Relaxed point defects in AgBa4Ta3O12 (R-3)

Each is one defect in a periodic cell, named by the atoms that it adds and removes. Nearby atoms may have rearranged, and its site needn't be the most stable one. Unless it was free, the lattice is the bulk crystal's, which may come from another functional.

One O vacancy (Ag3Ba12O35Ta9, charge +2), loosely relaxed in r2SCAN:
59
Lattice="-8.7985 -5.0798 0 -8.7985 5.0798 0 -2.9328 -1.6933 -9.8563" pbc="T T T"
Ag -11.767 -6.679 -9.794
Ag -14.607 -1.767 -9.805
Ag -8.649 -1.622 -9.782
Ba -11.55 -3.275 -8.714
Ba -14.6 1.524 -8.744
Ba -8.899 1.822 -8.726
O -15.085 -3.787 -8.49
O -5.021 -1.024 -8.52
O -16.255 -0.792 -8.4
O -11.767 1.565 -8.394
O -10.225 -5.761 -8.326
O -8.725 -3.401 -8.298
O -13.019 -0.899 -8.329
O -10.23 -0.743 -8.317
Ta -8.771 -5.034 -7.34
Ta -11.671 0.008 -7.342
Ta -5.788 0.046 -7.179
O -13.136 -4.221 -6.295
Ba -14.655 -1.652 -6.235
Ba -11.686 3.371 -6.222
O -17.597 -1.759 -6.099
O -11.705 -1.732 -6.052
Ba -8.808 -1.697 -6.106
O -5.995 -1.703 -6.114
O -7.405 0.732 -6.119
O -13.234 0.885 -6.092
O -10.264 -4.193 -6.033
O -16.108 0.817 -6.035
O -10.278 0.857 -6.025
Ta -11.658 -3.343 -4.878
Ta -14.657 1.683 -4.923
Ta -8.803 1.698 -4.921
O -13.228 -2.619 -3.898
O -2.963 0.004 -3.886
O -7.341 2.514 -3.858
O -7.311 -2.568 -3.788
O -10.316 -2.536 -3.774
O -4.449 -2.503 -3.844
O -14.628 0.039 -3.821
O -8.759 0.028 -3.781
O -10.229 2.508 -3.822
Ba -17.563 0.005 -3.61
Ba -11.705 0.027 -3.602
Ba -5.859 -0.001 -3.565
Ta -14.636 -1.711 -2.508
Ta -2.928 -1.656 -2.495
Ta -8.736 -1.663 -2.447
O -13.216 -0.958 -1.559
O -8.87 -3.278 -1.498
O -15.984 -0.848 -1.519
O -10.094 -0.807 -1.475
O -4.224 -0.764 -1.462
O -11.834 1.822 -1.513
O -5.916 1.793 -1.482
O -10.272 4.113 -1.547
O -7.328 -0.972 -1.416
Ba -14.629 1.657 -1.171
Ba -8.784 1.751 -1.165
Ba -11.667 -3.338 -1.125

One Ag vacancy (Ag2Ba12O36Ta9, charge -1), loosely relaxed in r2SCAN:
59
Lattice="-8.7985 -5.0798 0 -8.7985 5.0798 0 -2.9328 -1.6933 -9.8563" pbc="T T T"
Ag -8.799 -1.705 -9.848
Ba -11.742 -3.493 -8.762
Ba -14.562 1.727 -8.767
Ba -8.877 1.76 -8.757
O -10.227 -5.719 -8.373
O -8.54 -3.506 -8.353
O -10.495 -1.014 -8.358
O -4.605 -0.917 -8.399
O -7.364 -0.571 -8.356
O -11.58 1.545 -8.396
O -14.453 -3.473 -8.335
O -16.314 -0.993 -8.324
O -13.238 -0.632 -8.315
Ta -11.738 -0.014 -7.358
Ta -5.87 0.008 -7.368
Ta -17.584 -0.002 -7.348
Ba -2.935 -1.696 -6.329
Ba -14.663 -1.696 -6.222
Ba -8.801 -1.693 -6.246
O -13.121 -4.306 -6.056
O -10.245 -4.128 -6.068
O -5.964 -1.734 -6.084
O -10.199 0.797 -6.076
O -17.703 -1.717 -6.039
O -11.815 -1.715 -6.016
O -16.061 0.761 -6.022
O -13.18 0.93 -6.042
O -7.309 0.949 -6.04
Ta -11.728 -3.396 -4.929
Ta -14.665 1.691 -4.93
Ta -8.802 1.697 -4.931
O -13.223 -2.647 -3.82
O -7.354 -2.626 -3.821
O -10.331 -2.494 -3.781
O -4.468 -2.462 -3.838
O -14.567 0.039 -3.775
O -8.718 0.019 -3.841
O -2.827 0.018 -3.822
O -10.287 2.433 -3.79
O -7.408 2.611 -3.805
Ba -11.731 -0.004 -3.615
Ba -5.868 -0.003 -3.638
Ba -17.596 -0.003 -3.538
Ta -14.661 -1.711 -2.49
Ta -8.79 -1.684 -2.499
Ta -2.951 -1.697 -2.51
O -8.95 -3.247 -1.468
O -13.169 -1.124 -1.503
O -7.29 -1.066 -1.547
O -15.928 -0.778 -1.466
O -10.035 -0.686 -1.5
O -4.218 -0.7 -1.54
O -11.987 1.81 -1.5
O -6.08 1.775 -1.521
O -10.303 4.024 -1.492
Ba -11.657 -3.462 -1.107
Ba -5.973 -3.422 -1.096
Ba -8.784 1.796 -1.101
Ag -11.729 -0.001 -0.013

One Ba vacancy (Ag3Ba11O36Ta9, charge -2), loosely relaxed in r2SCAN:
59
Lattice="-8.7985 -5.0798 0 -8.7985 5.0798 0 -2.9328 -1.6933 -9.8563" pbc="T T T"
Ag -8.642 -1.726 -9.838
Ag -14.702 -1.54 -9.834
Ag -11.845 3.272 -9.835
Ba -11.722 -3.388 -8.721
Ba -8.791 1.703 -8.727
O -8.905 -3.527 -8.407
O -16.38 -0.956 -8.385
O -13.025 -0.871 -8.385
O -4.48 -0.67 -8.412
O -7.321 -0.569 -8.367
O -11.496 1.525 -8.393
O -10.286 -5.84 -8.271
O -14.605 -3.406 -8.286
O -10.335 -0.931 -8.28
Ta -8.814 -5.066 -7.367
Ta -11.715 -0.027 -7.367
Ta -5.857 0.025 -7.366
Ba -8.751 -1.711 -6.269
Ba -14.67 -1.645 -6.269
Ba -11.773 3.36 -6.287
O -5.913 -1.675 -6.052
O -13.167 0.873 -6.055
O -13.148 -4.244 -6.041
O -10.263 -4.156 -6.029
O -17.666 -1.724 -6.036
O -11.782 -1.708 -6
O -16.125 0.803 -6.039
O -10.188 0.79 -6.038
O -7.313 0.932 -6.008
Ta -5.856 -3.381 -4.988
Ta -11.736 -3.391 -4.925
Ta -8.803 1.703 -4.931
O -4.458 -2.491 -3.871
O -2.861 0.012 -3.853
O -10.302 2.464 -3.853
O -13.224 -2.63 -3.787
O -7.329 -2.61 -3.825
O -10.319 -2.501 -3.777
O -14.581 0.038 -3.829
O -8.728 0.032 -3.783
O -7.406 2.624 -3.785
Ba -8.777 -5.059 -3.642
Ba -11.727 -0.027 -3.638
Ba -5.891 0.014 -3.644
Ta -2.935 -1.695 -2.55
Ta -14.673 -1.686 -2.481
Ta -8.794 -1.693 -2.493
O -4.272 -0.751 -1.636
O -11.879 1.759 -1.629
O -10.253 4.076 -1.634
O -8.945 -3.275 -1.481
O -13.16 -1.134 -1.496
O -7.322 -1.049 -1.507
O -10.07 -0.758 -1.473
O -15.875 -0.631 -1.483
O -6.159 1.834 -1.463
Ba -11.703 -3.486 -1.072
Ba -5.792 -3.3 -1.073
Ba -8.914 1.718 -1.064

One Ta vacancy (Ag3Ba12O36Ta8, charge -5), loosely relaxed in r2SCAN:
59
Lattice="-8.7985 -5.0798 0 -8.7985 5.0798 0 -2.9328 -1.6933 -9.8563" pbc="T T T"
Ag -11.523 -6.637 -9.805
Ag -14.625 -1.948 -9.829
Ba -5.938 -3.372 -9.05
Ba -11.629 -3.336 -8.813
Ba -8.788 1.604 -8.801
O -14.274 -3.558 -8.395
O -8.799 -3.551 -8.359
O -16.541 -1.067 -8.433
O -10.425 -0.887 -8.356
O -13.174 -0.478 -8.39
O -7.279 -0.605 -8.336
O -4.577 -1.123 -8.2
O -11.353 1.671 -8.195
O -10.497 -5.644 -8.13
Ta -17.662 -0.042 -7.312
Ta -5.789 -0.026 -7.312
Ta -11.735 0.056 -7.314
Ba -14.657 -1.68 -6.306
Ba -8.791 -1.706 -6.281
O -11.873 -1.72 -6.225
O -16.06 0.705 -6.235
O -7.233 1.031 -6.202
O -17.757 -1.747 -6.061
O -13.138 0.97 -6.055
O -13.083 -4.345 -6.042
O -6.026 -1.679 -5.973
O -10.165 0.69 -5.96
Ba -11.738 3.375 -6.017
O -10.188 -4.114 -5.933
Ta -5.952 -3.427 -4.936
Ta -11.723 -3.291 -4.916
Ta -8.712 1.632 -4.924
O -7.553 -2.834 -3.952
O -13.302 -2.547 -3.962
O -14.596 -0.057 -3.957
O -7.318 2.671 -3.951
O -10.391 -2.193 -3.939
O -8.401 -0.06 -3.95
O -4.71 -2.628 -3.772
O -2.86 0.342 -3.71
O -10.025 2.296 -3.736
Ba -17.84 -0.161 -3.418
Ba -5.606 -0.121 -3.428
Ba -11.763 0.268 -3.425
Ta -14.679 -1.686 -2.597
Ta -8.793 -1.691 -2.615
O -9.222 -3.203 -1.594
O -13.135 -1.309 -1.582
O -7.256 -1.308 -1.615
O -15.791 -0.54 -1.596
O -9.891 -0.54 -1.637
O -6.327 1.859 -1.604
O -4.429 -0.741 -1.182
O -11.833 1.574 -1.155
Ba -14.3 1.842 -1.171
Ba -2.949 1.286 -1.127
Ba -9.161 1.941 -1.127
O -10.143 4.222 -1.145
Ag -6.051 0.118 -0.025

One Ta vacancy (Ag3Ba12O36Ta8, charge -4, atomic moments summing to 0.9 μB), loosely relaxed in r2SCAN:
59
Lattice="-8.7985 -5.0798 0 -8.7985 5.0798 0 -2.9328 -1.6933 -9.8563" pbc="T T T"
Ag -11.594 -6.659 -9.802
Ag -14.621 -1.89 -9.834
Ba -5.899 -3.382 -8.995
Ba -11.662 -3.356 -8.766
Ba -8.797 1.636 -8.761
O -14.34 -3.552 -8.417
O -8.785 -3.526 -8.372
O -16.494 -1.037 -8.431
O -10.414 -0.878 -8.399
O -7.285 -0.633 -8.374
O -13.161 -0.535 -8.394
O -10.442 -5.679 -8.193
O -4.547 -1.069 -8.209
O -11.409 1.664 -8.231
Ta -17.645 -0.03 -7.328
Ta -11.729 0.042 -7.33
Ta -5.813 -0.02 -7.331
Ba -14.658 -1.684 -6.284
Ba -8.794 -1.705 -6.262
O -11.838 -1.709 -6.213
O -16.082 0.716 -6.207
O -7.249 1 -6.2
O -13.114 -4.308 -6.057
O -17.727 -1.739 -6.069
O -13.156 0.94 -6.065
O -10.213 -4.125 -5.969
O -6.018 -1.695 -5.998
Ba -2.938 -1.696 -6.026
O -10.164 0.711 -5.99
Ta -5.942 -3.428 -4.934
Ta -11.723 -3.299 -4.914
Ta -8.724 1.64 -4.926
O -7.522 -2.792 -3.923
O -13.275 -2.527 -3.935
O -10.372 -2.242 -3.909
O -8.444 -0.052 -3.93
O -14.632 -0.049 -3.911
O -7.307 2.621 -3.918
O -4.693 -2.623 -3.786
O -10.036 2.317 -3.753
O -2.875 0.318 -3.732
Ba -5.627 -0.119 -3.491
Ba -17.828 -0.145 -3.449
Ba -11.762 0.262 -3.448
Ta -14.679 -1.704 -2.574
Ta -8.779 -1.685 -2.585
O -9.168 -3.214 -1.565
O -7.251 -1.252 -1.572
O -13.17 -1.189 -1.572
O -15.887 -0.672 -1.557
O -9.917 -0.56 -1.615
O -6.159 1.794 -1.572
Ba -11.75 -3.728 -1.162
O -4.416 -0.765 -1.165
O -11.838 1.622 -1.155
Ba -14.326 1.791 -1.198
Ba -9.15 1.952 -1.158
O -10.198 4.255 -1.137
Ag -5.991 0.065 -0.011

One interstitial O atom (Ag3Ba12O37Ta9, charge -2), loosely relaxed in r2SCAN:
61
Lattice="-8.7985 -5.0798 0 -8.7985 5.0798 0 -2.9328 -1.6933 -9.8563" pbc="T T T"
Ag -14.639 -1.744 -9.842
Ag -8.918 -1.676 -9.811
Ag -11.71 3.388 -9.777
Ba -5.992 -3.408 -8.872
Ba -11.765 -3.272 -8.655
Ba -8.79 1.61 -8.67
O -16.388 -0.933 -8.447
O -4.64 -0.918 -8.445
O -7.35 -0.69 -8.367
O -11.418 1.529 -8.413
O -10.302 -5.594 -8.337
O -14.569 -3.516 -8.284
O -13.26 -0.639 -8.286
O -8.615 -3.432 -8.248
O -10.544 -0.883 -8.249
Ta -8.792 -5.065 -7.344
Ta -5.885 -0.101 -7.326
Ta -11.911 0.115 -7.208
O -13.367 1.746 -6.807
O -11.704 -1.937 -6.164
Ba -14.724 -1.829 -6.232
Ba -8.838 -1.694 -6.186
Ba -2.857 -1.598 -6.246
O -17.668 -1.769 -6.092
O -15.975 0.697 -6.062
O -7.424 0.889 -6.068
O -13.127 -4.34 -6.047
O -6.072 -1.588 -5.955
O -10.157 -4.241 -5.939
O -10.304 0.814 -5.932
O -13.106 0.007 -5.448
Ta -14.421 1.536 -5.142
Ta -11.723 -3.387 -4.922
Ta -8.82 1.661 -4.897
O -13.174 2.51 -3.919
O -13.204 -2.652 -3.819
O -7.379 -2.61 -3.818
O -2.861 -0.034 -3.799
O -10.235 2.496 -3.755
O -7.381 2.579 -3.835
O -10.362 -2.511 -3.745
Ba -5.858 -0.082 -3.652
O -8.731 0.024 -3.743
Ba -17.532 -0.004 -3.646
O -14.725 0.066 -3.593
Ba -11.621 -0.05 -3.435
Ta -8.696 -1.778 -2.507
Ta -14.669 -1.729 -2.511
Ta -11.719 3.383 -2.535
O -8.927 -3.385 -1.55
O -6.04 1.703 -1.585
O -13.2 -1.155 -1.461
O -7.248 -1.174 -1.472
O -4.246 -0.786 -1.547
O -11.927 1.793 -1.502
O -10.307 4.029 -1.472
O -15.965 -0.94 -1.379
O -9.955 -0.84 -1.373
Ba -14.685 1.593 -1.215
Ba -11.702 -3.439 -1.13
Ba -8.757 1.737 -0.999

One interstitial Ag atom (Ag4Ba12O36Ta9, charge +1), loosely relaxed in r2SCAN:
61
Lattice="-8.7985 -5.0798 0 -8.7985 5.0798 0 -2.9328 -1.6933 -9.8563" pbc="T T T"
Ag -8.81 -1.787 -9.818
Ag -15.382 -0.602 -9.666
Ba -8.826 1.7 -8.718
Ba -5.719 -3.069 -8.564
Ba -11.539 -3.415 -8.519
O -13.135 -0.616 -8.476
O -7.156 -0.602 -8.481
O -10.126 -5.732 -8.428
O -8.514 -3.511 -8.264
O -10.358 -0.813 -8.328
O -11.607 1.659 -8.327
O -14.44 -3.336 -8.158
O -4.422 -0.73 -8.228
O -16.291 -1.186 -7.968
Ta -11.755 0.034 -7.392
Ta -17.598 -0.006 -7.259
Ta -5.85 0.091 -7.299
Ba -2.921 -1.675 -6.196
Ba -8.796 -1.633 -6.24
O -10.31 -4.182 -6.093
Ba -14.617 -1.656 -6.091
O -11.818 -1.744 -6.11
O -5.984 -1.695 -6.094
O -13.27 0.915 -6.11
O -7.378 0.973 -6.136
O -10.266 0.868 -6.014
O -13.19 -4.26 -5.911
O -17.773 -1.644 -5.917
O -16.123 0.822 -5.943
Ta -11.737 -3.359 -4.898
Ta -5.88 -3.361 -4.938
Ta -8.811 1.718 -4.922
O -10.274 -2.463 -3.902
O -4.413 -2.455 -3.928
O -8.639 0.018 -3.926
O -7.304 -2.534 -3.759
O -7.341 2.58 -3.827
O -13.138 -2.549 -3.73
Ba -11.799 0.019 -3.747
O -14.598 0.114 -3.73
O -2.831 0.066 -3.746
O -10.234 2.478 -3.711
Ba -8.826 -5.087 -3.6
Ba -5.898 0.034 -3.638
Ta -8.82 -1.634 -2.589
Ta -11.768 3.347 -2.54
Ta -14.665 -1.678 -2.45
O -10.128 -0.467 -1.874
O -11.936 1.7 -1.669
O -9.062 -3.197 -1.557
O -4.386 -0.906 -1.605
O -7.478 -0.953 -1.453
O -16.056 -0.826 -1.511
O -5.986 1.79 -1.494
O -13.281 -0.998 -1.385
O -10.454 4.063 -1.378
Ba -11.9 -3.648 -1.262
Ba -6.114 -3.311 -1.32
Ba -8.799 1.728 -1.137
Ag -11.068 -1.021 -0.179
Ag -8.835 -4.975 -0.016

One interstitial Ba atom (Ag3Ba13O36Ta9, charge +2), loosely relaxed in r2SCAN:
61
Lattice="-8.7985 -5.0798 0 -8.7985 5.0798 0 -2.9328 -1.6933 -9.8563" pbc="T T T"
Ag -8.781 -1.674 -9.812
Ag -14.58 -1.539 -9.777
Ba -11.66 3.286 -9.778
Ba -11.703 -3.302 -8.636
Ba -5.935 -3.348 -8.624
O -13.108 -0.562 -8.356
Ba -8.72 1.685 -8.374
O -8.615 -3.471 -8.342
O -10.392 -0.96 -8.261
O -16.317 -0.939 -8.334
O -4.584 -0.886 -8.25
O -10.276 -5.624 -8.206
O -14.509 -3.451 -8.204
O -7.285 -0.632 -8.23
O -11.321 1.603 -8.069
Ta -8.744 -5.023 -7.325
Ta -11.684 -0.034 -7.248
Ta -5.834 0.019 -7.175
Ba -14.626 -1.677 -6.202
Ba -8.742 -1.701 -6.166
O -16.017 0.823 -6.074
Ba -11.676 3.402 -6.086
O -13.125 -4.262 -5.96
O -10.194 -4.165 -5.968
O -17.627 -1.799 -6.033
O -11.818 -1.781 -6.043
O -5.883 -1.713 -5.989
O -13.133 0.909 -6.018
O -7.308 0.865 -5.964
O -10.147 0.685 -5.881
Ta -11.681 -3.378 -4.902
Ta -14.588 1.707 -4.899
Ta -8.77 1.656 -4.845
O -10.227 -2.427 -3.871
Ba -17.296 -0.102 -3.918
O -14.54 -0.015 -3.859
O -7.257 -2.636 -3.763
O -4.414 -2.522 -3.799
O -2.905 -0.085 -3.84
O -7.282 2.515 -3.813
O -13.083 -2.605 -3.693
O -8.662 0.03 -3.664
O -10.204 2.465 -3.718
Ba -11.71 -0.074 -3.606
Ba -5.786 -0.002 -3.521
Ta -14.625 -1.697 -2.522
Ta -8.769 -1.66 -2.5
Ta -11.751 3.223 -2.45
Ag -10.584 -4.365 -2.207
O -16.053 -0.8 -1.733
O -12.057 1.605 -1.61
O -8.844 -3.314 -1.548
O -7.347 -1.05 -1.434
O -13.355 -0.858 -1.417
O -10.106 -0.883 -1.427
O -4.183 -0.842 -1.448
O -5.944 1.845 -1.425
Ba -14.634 1.703 -1.167
O -10.342 3.608 -1.225
Ba -8.686 1.523 -1.13
Ba -12.176 -2.922 -0.592

One interstitial Ta atom (Ag3Ba12O36Ta10, charge +5), loosely relaxed in r2SCAN:
61
Lattice="-8.7985 -5.0798 0 -8.7985 5.0798 0 -2.9328 -1.6933 -9.8563" pbc="T T T"
Ag -14.628 -1.736 -9.748
Ta -2.967 -1.711 -9.66
Ag -8.821 -1.639 -9.738
O -19.143 -0.909 -8.659
Ba -11.742 -3.349 -8.616
O -4.342 -0.922 -8.557
Ba -8.761 1.676 -8.61
O -11.787 1.779 -8.561
Ba -14.637 1.704 -8.419
O -14.599 -3.6 -8.343
O -8.963 -3.565 -8.314
O -16.347 -0.881 -8.303
O -7.134 -0.913 -8.296
O -13.137 -0.671 -8.303
O -10.397 -0.647 -8.337
Ta -8.803 -5.078 -7.221
Ta -11.753 -0.06 -7.212
Ta -5.933 0.01 -7.214
Ba -14.717 -1.703 -6.167
Ba -8.833 -1.731 -6.171
O -10.412 -4.299 -6.082
O -7.44 -4.28 -6.095
O -17.714 -1.791 -6.081
O -11.764 -1.683 -6.051
Ba -11.759 3.366 -6.075
O -13.19 -4.279 -6.021
O -5.812 -1.77 -6.032
O -7.346 0.794 -6.04
O -13.248 0.916 -6.037
O -10.308 0.884 -6.008
Ta -11.813 -3.408 -4.837
Ta -5.812 -3.351 -4.82
Ta -8.863 1.635 -4.837
Ba -9.015 -5.2 -3.921
O -7.413 -2.559 -3.876
O -14.745 -0.057 -3.876
O -10.326 -2.64 -3.773
O -7.447 2.524 -3.763
O -13.242 -2.566 -3.745
O -8.862 -0.028 -3.736
O -2.929 0.012 -3.743
O -13.288 2.483 -3.663
O -10.252 2.546 -3.739
Ba -5.891 -0.06 -3.51
Ba -11.803 0.011 -3.513
Ta -8.882 -1.753 -2.435
Ta -14.77 -1.735 -2.431
Ta -2.769 -1.594 -2.342
Ag -15.921 0.959 -2.175
O -10.252 -0.96 -1.491
O -13.476 -0.828 -1.451
O -5.909 1.768 -1.483
O -7.473 -1.054 -1.446
O -4.172 -0.798 -1.419
O -11.577 1.877 -1.408
O -8.997 -3.404 -1.17
O -16.259 -1.036 -1.171
O -1.401 -0.792 -1.247
Ba -11.855 -3.323 -1.021
Ba -8.8 1.54 -1.02
Ba -14.053 2.037 -0.65

O in place of one Ag atom (Ag2Ba12O37Ta9, charge -1), loosely relaxed in r2SCAN:
60
Lattice="-8.7985 -5.0798 0 -8.7985 5.0798 0 -2.9328 -1.6933 -9.8563" pbc="T T T"
Ba -11.784 -3.375 -8.748
Ba -14.616 1.703 -8.703
Ba -8.727 1.598 -8.579
O -14.585 -3.517 -8.376
O -16.381 -0.984 -8.367
O -4.576 -0.902 -8.393
O -10.337 -5.561 -8.276
O -8.55 -3.468 -8.326
O -10.457 -0.915 -8.317
O -13.217 -0.741 -8.266
O -7.299 -0.735 -8.337
O -11.756 1.565 -8.308
Ta -8.804 -5.061 -7.356
Ta -5.851 -0.027 -7.353
Ta -11.765 0.003 -7.308
Ba -2.946 -1.697 -6.328
Ba -14.701 -1.706 -6.243
Ba -8.788 -1.675 -6.225
O -13.147 -4.232 -6.087
O -7.369 0.919 -6.075
O -10.235 -4.055 -6.019
O -17.723 -1.7 -6.033
O -11.836 -1.68 -5.959
O -5.927 -1.709 -6.039
O -16.074 0.784 -6.035
O -10.247 0.826 -6.039
O -13.214 0.928 -6.024
Ta -11.716 -3.387 -4.947
Ta -14.674 1.67 -4.899
Ta -8.816 1.703 -4.893
O -2.895 0.009 -3.894
O -7.375 2.561 -3.866
O -13.268 -2.647 -3.79
O -7.383 -2.623 -3.836
O -4.473 -2.497 -3.796
O -14.573 -0.002 -3.833
O -8.754 0.005 -3.848
Ba -8.906 -5.03 -3.698
O -10.396 -2.5 -3.72
Ba -5.905 -0.028 -3.654
O -10.276 2.452 -3.74
Ba -11.718 0.045 -3.574
Ta -14.56 -1.772 -2.587
Ta -8.794 -1.67 -2.477
Ta -3.004 -1.655 -2.491
O -16.126 -0.703 -1.877
O -7.286 -1.059 -1.551
O -4.253 -0.584 -1.598
O -8.928 -3.236 -1.459
O -13.298 -0.987 -1.482
O -10.042 -0.685 -1.47
O -6.139 1.868 -1.478
O -10.362 4.171 -1.531
O -11.981 1.914 -1.391
Ba -11.559 -3.486 -1.047
Ba -14.898 1.529 -0.999
Ba -8.797 2.036 -1.02
O -16.16 -0.784 -0.423
Ag -11.719 0.024 -0.022
Ag -5.899 -0.037 -0.015

O in place of one Ag atom (Ag2Ba12O37Ta9, charge -3), loosely relaxed in r2SCAN:
60
Lattice="-8.7985 -5.0798 0 -8.7985 5.0798 0 -2.9328 -1.6933 -9.8563" pbc="T T T"
O -4.263 -2.455 -9.259
Ba -11.619 -3.217 -8.862
Ba -8.599 1.713 -8.86
Ba -6.19 -3.561 -8.695
O -18.965 -0.834 -8.571
O -8.895 -3.541 -8.364
O -7.066 -0.8 -8.396
O -12.999 -0.674 -8.403
O -16.285 -0.854 -8.345
O -13.09 -5.158 -8.187
O -14.917 -3.286 -8.164
O -10.281 -1.114 -8.155
O -11.013 1.4 -8.2
Ta -17.739 -0.093 -7.42
Ta -11.59 -0.088 -7.265
Ta -5.875 0.161 -7.264
Ba -11.875 3.302 -6.744
Ba -8.715 -1.751 -6.195
Ba -14.667 -1.602 -6.213
O -10.416 -4.29 -6.132
O -7.302 -4.206 -6.095
O -17.697 -1.799 -6.12
O -5.798 -1.688 -6.092
O -13.174 0.898 -6.115
O -11.838 -1.76 -6.012
O -7.452 0.76 -6.014
O -13.431 -4.052 -5.833
O -10.233 0.578 -5.836
Ta -14.629 1.709 -5
Ta -11.789 -3.429 -4.899
Ta -8.851 1.657 -4.895
O -10.249 -2.595 -3.892
O -7.261 -2.521 -3.887
O -14.618 0.037 -3.907
O -3.097 -0.023 -3.941
O -10.335 2.423 -3.925
O -7.344 2.554 -3.888
Ba -17.53 0.032 -3.801
O -13.243 2.484 -3.804
O -13.132 -2.498 -3.687
O -8.745 0.017 -3.693
Ba -11.698 -0.057 -3.547
Ba -5.901 0.052 -3.542
Ta -11.787 3.35 -2.63
Ta -14.654 -1.662 -2.52
Ta -8.774 -1.716 -2.518
O -1.473 -0.836 -2.066
O -8.673 -3.38 -1.665
O -16.061 -0.75 -1.682
O -10.189 -1.121 -1.452
O -7.358 -1.048 -1.467
O -4.234 -0.874 -1.495
O -13.388 -0.731 -1.478
O -11.627 1.85 -1.495
O -6.016 1.904 -1.435
Ba -6.041 -3.485 -1.155
Ba -11.127 -3.906 -0.761
Ba -8.964 2.499 -0.774
Ag -11.61 -0.038 -0.022
Ag -5.834 0.124 -0.019

O in place of one Ag atom (Ag2Ba12O37Ta9, charge -2, atomic moments summing to 0.8 μB), loosely relaxed in r2SCAN:
60
Lattice="-8.7985 -5.0798 0 -8.7985 5.0798 0 -2.9328 -1.6933 -9.8563" pbc="T T T"
O -13.06 2.611 -9.809
Ba -11.677 -3.287 -8.736
Ba -8.714 1.698 -8.75
Ba -6.106 -3.523 -8.599
O -18.967 -0.83 -8.48
O -8.858 -3.521 -8.357
O -7.085 -0.872 -8.38
O -13.066 -0.671 -8.388
O -16.253 -0.819 -8.341
O -14.848 -3.39 -8.249
O -10.321 -0.961 -8.247
O -4.295 -0.377 -8.22
O -11.303 1.553 -8.224
Ta -17.701 -0.066 -7.39
Ta -11.655 -0.013 -7.302
Ta -5.839 0.071 -7.305
Ba -2.958 -1.706 -6.362
Ba -14.661 -1.662 -6.227
Ba -8.766 -1.726 -6.217
O -10.365 -4.266 -6.105
O -7.288 -4.199 -6.077
O -17.645 -1.773 -6.102
O -5.79 -1.705 -6.073
O -13.186 0.898 -6.088
O -11.797 -1.744 -6.037
O -7.419 0.777 -6.032
O -13.339 -4.09 -5.923
O -10.216 0.674 -5.928
Ta -14.647 1.701 -4.957
Ta -11.773 -3.394 -4.899
Ta -8.815 1.656 -4.894
O -10.259 -2.575 -3.864
O -7.261 -2.513 -3.859
O -14.62 0.036 -3.876
O -3.063 -0.001 -3.928
O -10.306 2.444 -3.923
O -7.333 2.537 -3.861
Ba -17.521 0.036 -3.762
O -13.211 2.507 -3.813
O -13.129 -2.509 -3.709
O -8.763 0.031 -3.71
Ba -11.703 -0.037 -3.57
Ba -5.886 0.04 -3.561
Ta -11.79 3.346 -2.583
Ta -14.646 -1.663 -2.49
Ta -8.774 -1.703 -2.493
O -1.465 -0.829 -2.044
O -8.718 -3.356 -1.623
O -16.066 -0.803 -1.634
O -7.369 -1.019 -1.452
O -4.239 -0.863 -1.49
O -13.369 -0.744 -1.47
O -11.611 1.831 -1.495
O -10.187 -1.07 -1.447
O -5.961 1.878 -1.435
Ba -6.062 -3.501 -1.09
Ba -11.316 -3.732 -0.914
Ba -8.882 2.234 -0.937
Ag -11.655 -0.034 -0.013
Ag -5.841 0.08 -0.012

O in place of one Ba atom (Ag3Ba11O37Ta9, charge -2), loosely relaxed in r2SCAN:
60
Lattice="-8.7985 -5.0798 0 -8.7985 5.0798 0 -2.9328 -1.6933 -9.8563" pbc="T T T"
Ag -11.83 3.252 -9.843
Ag -14.856 -1.34 -9.74
O -7.78 -4.108 -8.799
Ba -11.746 -3.395 -8.76
Ba -8.791 1.608 -8.771
O -10.129 -5.759 -8.437
O -14.501 -3.477 -8.395
O -12.973 -0.9 -8.414
O -7.259 -0.637 -8.4
O -11.482 1.524 -8.391
O -8.952 -3.318 -8.266
O -4.395 -0.723 -8.344
O -10.279 -0.917 -8.234
O -16.305 -1.391 -8.055
Ta -17.503 -0.094 -7.367
Ta -11.697 -0.032 -7.37
Ta -5.826 0.016 -7.402
Ba -11.735 3.367 -6.312
Ba -14.573 -1.708 -6.207
Ba -8.72 -1.666 -6.198
O -10.275 -4.162 -6.1
O -13.156 0.87 -6.069
O -7.333 0.945 -6.08
O -13.154 -4.21 -6.041
O -11.747 -1.691 -5.986
O -5.89 -1.674 -6.035
O -17.768 -1.642 -5.971
O -16.115 0.806 -6.006
O -10.193 0.83 -6.028
Ta -11.69 -3.41 -4.952
Ta -14.631 1.695 -5.013
Ta -8.796 1.721 -4.934
O -4.41 -2.51 -3.885
O -2.832 -0.011 -3.897
O -7.349 2.63 -3.872
O -13.164 -2.643 -3.756
O -7.282 -2.595 -3.793
O -10.265 -2.528 -3.795
O -14.541 0.041 -3.821
O -8.705 0.039 -3.801
O -10.245 2.439 -3.785
Ba -8.768 -5.056 -3.652
Ba -5.874 0.024 -3.677
Ba -11.721 -0.028 -3.625
Ta -14.658 -1.689 -2.506
Ta -8.797 -1.672 -2.486
Ta -2.943 -1.688 -2.548
O -4.284 -0.726 -1.682
O -11.846 1.767 -1.615
O -10.276 4.129 -1.638
O -8.9 -3.257 -1.469
O -13.194 -1.126 -1.46
O -7.346 -0.998 -1.493
O -10.112 -0.774 -1.493
O -15.927 -0.673 -1.548
O -6.2 1.825 -1.522
Ba -5.895 -3.341 -1.248
Ba -11.662 -3.457 -1.082
Ba -8.963 1.727 -1.076
Ag -5.74 0.07 -0.07
